Relaxed crystal structures

NaAs (P21/c), relaxed in r2SCAN:
{"group": "P2_1/c", "cell": {"a": 6.225, "b": 5.85, "c": 11.521, "beta": 116.74}, "sites": [["Na", "4e", 0.2193, 0.1096, 0.33], ["Na", "4e", 0.235, 0.6627, 0.5321], ["As", "4e", 0.3136, 0.1612, 0.6189], ["As", "4e", 0.319, 0.6067, 0.2887]]}

Ca5SiAs2 (Cmcm), relaxed in r2SCAN:
{"group": "Cmcm", "cell": {"a": 14.989, "b": 8.548, "c": 6.739}, "sites": [["Ca", "8e", 0.3366, 0, 0], ["Ca", "4c", 0, 0.2725, 0.25], ["Ca", "8g", 0.1387, 0.8614, 0.25], ["Si", "4c", 0, 0.6274, 0.25], ["As", "8g", 0.3109, 0.6866, 0.25]]}

Ca5SiAs2 (Ama2), relaxed in r2SCAN:
{"group": "Ama2", "cell": {"a": 6.745, "b": 8.616, "c": 14.883}, "sites": [["Ca", "4a", 0, 0, 0.333], ["Ca", "4a", 0, 0, 0.6699], ["Ca", "4b", 0.25, 0.2782, -0.0012], ["Ca", "4b", 0.25, 0.8602, 0.1388], ["Ca", "4b", 0.25, 0.8638, 0.8626], ["As", "4b", 0.25, 0.624, 0.0013], ["Si", "4b", 0.25, 0.6903, 0.3125], ["As", "4b", 0.25, 0.6861, 0.6856]]}

Li3Sc2As3 (R-3m), relaxed in r2SCAN:
{"group": "R-3m", "cell": {"a": 4.049, "c": 28.772}, "sites": [["Li", "3b", 0, 0, 0.5], ["Li", "6c", 0, 0, 0.1315], ["Sc", "6c", 0, 0, 0.3863], ["As", "3a", 0, 0, 0], ["As", "6c", 0, 0, 0.2256]]}

NaCa4As3 (P1), relaxed in r2SCAN:
{"group": "P1", "cell": {"a": 8.4, "b": 8.356, "c": 7.238, "alpha": 89.71, "beta": 89.91, "gamma": 119.98}, "sites": [["Na", "1a", 0.3333, 0.6667, 0], ["Na", "1a", 0.2416, 0.0134, 0.2123], ["Ca", "1a", 0.2777, 0.7084, 0.4833], ["Ca", "1a", 0.5943, 0.35, 0.0046], ["Ca", "1a", 0.6586, 0.3271, 0.4949], ["Ca", "1a", -0.0166, 0.3064, 0.1692], ["Ca", "1a", 0.6949, 0.7427, 0.3348], ["Ca", "1a", 0.677, 0.0015, 0.815], ["Ca", "1a", -0.021, 0.7301, 0.8351], ["Ca", "1a", 0.248, 0.297, 0.658], ["As", "1a", 0.6065, 0.022, 0.2296], ["As", "1a", -0.0444, 0.6324, 0.2361], ["As", "1a", 0.3487, 0.3956, 0.2714], ["As", "1a", 0.3464, 0.0215, 0.743], ["As", "1a", -0.0347, 0.38, 0.7578], ["As", "1a", 0.6079, 0.6368, 0.7307]]}
